Relaxed structures from a DFT study of BBB adsorbed on Rh(111)

They can include metastable forms and reference structures, such as a clean host or a free molecule. Learned potentials proposed many of the starting structures, and made any amorphous part.

A slab (B3Rh64), relaxed in rev-vdW-DF2 with the first 32 atoms held:
67
Lattice="10.7803 0 0 -5.3901 9.336 0 0 0 20" pbc="T T F"
Rh 0 1.556 6
Rh 2.695 1.556 6
Rh 5.39 1.556 6
Rh 8.085 1.556 6
Rh -1.347 3.89 6
Rh 1.347 3.89 6
Rh 4.043 3.89 6
Rh 6.738 3.89 6
Rh -2.695 6.224 6
Rh 0 6.224 6
Rh 2.695 6.224 6
Rh 5.39 6.224 6
Rh -4.043 8.558 6
Rh -1.348 8.558 6
Rh 1.348 8.558 6
Rh 4.043 8.558 6
Rh 1.347 0.778 8.2
Rh 4.043 0.778 8.2
Rh 6.738 0.778 8.2
Rh 9.433 0.778 8.2
Rh 0 3.112 8.2
Rh 2.695 3.112 8.2
Rh 5.39 3.112 8.2
Rh 8.085 3.112 8.2
Rh -1.347 5.446 8.2
Rh 1.347 5.446 8.2
Rh 4.043 5.446 8.2
Rh 6.738 5.446 8.2
Rh -2.695 7.78 8.2
Rh 0 7.78 8.2
Rh 2.695 7.78 8.2
Rh 5.39 7.78 8.2
Rh 2.699 0.006 10.365
Rh 5.387 0.008 10.363
Rh 8.07 0.009 10.365
Rh 10.776 0.002 10.367
Rh 1.346 2.335 10.361
Rh 4.045 2.333 10.363
Rh 6.729 2.332 10.363
Rh 9.421 2.335 10.372
Rh -0.013 4.676 10.365
Rh 2.694 4.669 10.361
Rh 5.387 4.662 10.365
Rh 8.08 4.663 10.372
Rh -4.042 7.002 10.366
Rh -1.346 7.009 10.372
Rh 1.341 7.011 10.372
Rh 4.039 7.005 10.367
Rh 0.013 1.56 12.534
Rh 2.656 1.578 12.53
Rh -1.332 3.898 12.531
Rh 1.337 3.896 12.527
Rh 4.003 3.913 12.53
Rh -2.696 6.225 12.54
Rh 0.001 6.207 12.531
Rh 2.698 6.211 12.534
Rh 5.385 6.229 12.537
Rh 4.09 8.53 12.549
Rh -4.049 8.56 12.537
Rh 8.184 1.523 12.625
Rh 5.311 1.601 12.626
Rh 6.732 3.979 12.625
Rh -1.427 8.518 12.625
Rh 1.425 8.489 12.625
B 6.843 2.454 13.844
B -0.052 9.184 13.845
B 6.742 0.775 14.013

A slab (B3Rh64), relaxed in rev-vdW-DF2 with the first 32 atoms held:
67
Lattice="10.7803 0 0 -5.3901 9.336 0 0 0 20" pbc="T T F"
Rh 0 1.556 6
Rh 2.695 1.556 6
Rh 5.39 1.556 6
Rh 8.085 1.556 6
Rh -1.347 3.89 6
Rh 1.347 3.89 6
Rh 4.043 3.89 6
Rh 6.738 3.89 6
Rh -2.695 6.224 6
Rh 0 6.224 6
Rh 2.695 6.224 6
Rh 5.39 6.224 6
Rh -4.043 8.558 6
Rh -1.348 8.558 6
Rh 1.348 8.558 6
Rh 4.043 8.558 6
Rh 1.347 0.778 8.2
Rh 4.043 0.778 8.2
Rh 6.738 0.778 8.2
Rh 9.433 0.778 8.2
Rh 0 3.112 8.2
Rh 2.695 3.112 8.2
Rh 5.39 3.112 8.2
Rh 8.085 3.112 8.2
Rh -1.347 5.446 8.2
Rh 1.347 5.446 8.2
Rh 4.043 5.446 8.2
Rh 6.738 5.446 8.2
Rh -2.695 7.78 8.2
Rh 0 7.78 8.2
Rh 2.695 7.78 8.2
Rh 5.39 7.78 8.2
Rh 6.724 7.007 10.347
Rh 10.775 0.002 10.364
Rh -1.35 2.342 10.371
Rh 1.342 2.343 10.367
Rh 4.032 2.34 10.361
Rh 6.737 2.34 10.363
Rh -2.695 4.679 10.371
Rh -0.004 4.672 10.351
Rh 2.687 4.676 10.372
Rh 5.386 4.669 10.37
Rh -1.359 6.992 10.378
Rh 1.349 6.991 10.383
Rh 4.047 7.005 10.35
Rh -2.7 9.332 10.365
Rh -0.005 9.328 10.364
Rh 2.691 9.332 10.362
Rh -0.002 1.52 12.533
Rh 2.691 1.549 12.53
Rh 8.078 1.549 12.523
Rh 5.387 1.56 12.525
Rh 4.063 3.875 12.539
Rh 6.708 3.878 12.537
Rh 5.382 6.221 12.527
Rh 4.031 8.549 12.524
Rh -4.052 8.551 12.53
Rh -1.364 8.608 12.539
Rh 1.342 8.602 12.537
Rh -1.373 3.808 12.642
Rh 1.37 3.811 12.642
Rh -2.75 6.261 12.642
Rh 2.73 6.251 12.64
Rh -0.011 6.334 12.672
B -1.528 5.414 13.902
B 1.503 5.42 13.907
B -0.009 4.67 14.013
